Relaxed surfaces of NbGaSi (Cmcm)

Miller indices refer to the conventional cell with roughly a = 3.6 Å, b = 14.2 Å, c = 3.7 Å. A slab's termination, or an adsorbate's site, needn't be the most stable one. Unless it was free, the lattice is the bulk crystal's, which may come from another functional.

A (010) slab with Ga2 beyond the crystal's formula (6 Ga, 4 Nb and 4 Si atoms), relaxed in r2SCAN+rVV10:
14
Lattice="3.5983 0 0 0 3.6286 0 0 0 28.8474" pbc="T T F"
Ga 0 0.907 7.388
Ga 1.799 2.721 7.379
Nb 1.799 0.907 9.575
Si 0 2.721 10.069
Si 0 0.907 11.727
Nb 1.799 2.721 12.267
Ga 1.799 0.907 14.429
Ga 0 2.721 14.418
Nb 0 0.907 16.581
Si 1.799 2.721 17.12
Si 1.799 0.907 18.778
Nb 0 2.721 19.273
Ga 0 0.907 21.469
Ga 1.799 2.721 21.459

A (010) slab with Ga4 beyond the crystal's formula (6 Ga, 2 Nb and 2 Si atoms), relaxed in r2SCAN+rVV10:
10
Lattice="3.5983 0 0 0 3.6286 0 0 0 26.1261" pbc="T T F"
Ga 0 2.721 7.286
Ga 0 0.907 9.499
Ga 1.799 2.721 9.534
Nb 1.799 0.907 11.737
Si 0 2.721 12.227
Si 0 0.907 13.899
Nb 1.799 2.721 14.389
Ga 1.799 0.907 16.592
Ga 0 2.721 16.627
Ga 0 0.907 18.84

A (010) slab with Ga2 beyond the crystal's formula (10 Ga, 8 Nb and 8 Si atoms), relaxed in r2SCAN+rVV10:
26
Lattice="3.5983 0 0 0 7.2571 0 0 0 28.8474" pbc="T T F"
Ga 0 4.594 7.244
Ga 1.799 6.428 7.424
Ga 0 2.14 7.612
Nb 1.799 0.908 9.544
Nb 1.799 4.521 9.627
Si 0 6.347 10.013
Si 0 2.714 10.13
Si 0 0.893 11.686
Si 0 4.551 11.705
Nb 1.799 2.715 12.271
Nb 1.799 6.357 12.262
Ga 1.799 0.907 14.418
Ga 0 2.722 14.43
Ga 1.799 4.536 14.419
Ga 0 6.35 14.429
Nb 0 0.914 16.576
Nb 0 4.529 16.586
Si 1.799 6.334 17.142
Si 1.799 2.736 17.161
Si 1.799 0.914 18.717
Si 1.799 4.539 18.834
Nb 0 6.364 19.22
Nb 0 2.721 19.304
Ga 1.799 1.488 21.235
Ga 0 4.458 21.423
Ga 1.799 6.292 21.603

A (010) slab with Ga2Si2 beyond the crystal's formula (10 Ga, 8 Nb and 10 Si atoms), relaxed in r2SCAN+rVV10:
28
Lattice="3.6286 0 0 0 7.1966 0 0 0 28.8474" pbc="T T F"
Ga 2.721 1.715 7.341
Ga 0.907 3.598 7.321
Ga 2.721 5.48 7.343
Si 0.907 7.196 7.502
Nb 0.907 1.769 9.563
Nb 0.907 5.425 9.565
Si 2.721 3.597 10.048
Si 2.721 7.196 10.105
Si 0.907 3.597 11.719
Si 0.907 7.196 11.75
Nb 2.721 1.801 12.265
Nb 2.721 5.394 12.266
Ga 2.721 0.001 14.42
Ga 0.907 1.8 14.428
Ga 2.721 3.597 14.42
Ga 0.907 5.397 14.428
Nb 0.907 0.004 16.581
Nb 0.907 3.596 16.583
Si 2.721 1.8 17.129
Si 2.721 5.398 17.098
Si 0.907 5.399 18.742
Si 0.907 1.8 18.799
Nb 2.721 3.628 19.284
Nb 2.721 7.169 19.282
Si 2.721 5.398 21.346
Ga 2.721 1.8 21.527
Ga 0.907 3.682 21.506
Ga 0.907 7.114 21.505

A (010) slab (4 Ga, 4 Nb and 4 Si atoms), relaxed in r2SCAN+rVV10:
12
Lattice="3.5983 0 0 0 3.6286 0 0 0 27.2056" pbc="T T F"
Si 0 0.907 7.489
Nb 1.799 2.721 7.936
Ga 1.799 0.907 10.07
Ga 0 2.721 10.071
Nb 0 0.907 12.248
Si 1.799 2.721 12.79
Si 1.799 0.907 14.416
Nb 0 2.721 14.957
Ga 0 0.907 17.135
Ga 1.799 2.721 17.135
Nb 1.799 0.907 19.27
Si 0 2.721 19.716

A (010) slab with Si4 beyond the crystal's formula (8 Ga, 8 Nb and 12 Si atoms), relaxed in r2SCAN+rVV10:
28
Lattice="3.5983 0 0 0 7.2571 0 0 0 28.8474" pbc="T T F"
Ga 0 1.065 6.597
Ga 1.799 6.349 7.405
Si 1.799 2.774 7.509
Si 0 4.436 7.494
Nb 1.799 0.938 9.541
Nb 1.799 4.518 9.606
Si 0 6.362 10.031
Si 0 2.716 10.088
Si 0 0.9 11.701
Si 0 4.546 11.743
Nb 1.799 2.719 12.263
Nb 1.799 6.353 12.265
Ga 1.799 0.909 14.422
Ga 0 2.72 14.425
Ga 1.799 4.535 14.425
Ga 0 6.35 14.423
Nb 0 0.909 16.584
Nb 0 4.532 16.582
Si 1.799 2.728 17.147
Si 1.799 6.339 17.105
Si 1.799 0.913 18.759
Si 1.799 4.523 18.817
Nb 0 6.367 19.241
Nb 0 2.691 19.306
Si 0 0.855 21.339
Ga 0 4.537 21.442
Si 1.799 6.45 21.353
Ga 1.799 2.563 22.25

A (010) slab with Ga4Nb2 beyond the crystal's formula (10 Ga, 8 Nb and 6 Si atoms), relaxed in r2SCAN+rVV10:
24
Lattice="3.5983 0 0 0 7.2571 0 0 0 27.2056" pbc="T T F"
Ga 0 4.536 7.42
Si 0 0.908 7.566
Nb 1.799 2.651 7.946
Nb 1.799 6.422 7.945
Ga 1.799 4.536 10.013
Ga 1.799 0.907 10.094
Ga 0 2.719 10.07
Ga 0 6.353 10.069
Nb 0 4.537 12.249
Nb 0 0.906 12.268
Si 1.799 2.724 12.782
Si 1.799 6.348 12.786
Si 1.799 0.905 14.423
Si 1.799 4.538 14.42
Nb 0 2.722 14.937
Nb 0 6.349 14.957
Ga 0 0.909 17.136
Ga 1.799 2.722 17.112
Ga 0 4.533 17.136
Ga 1.799 6.349 17.193
Nb 1.799 0.978 19.259
Nb 1.799 4.464 19.261
Si 0 2.721 19.639
Ga 0 6.35 19.786
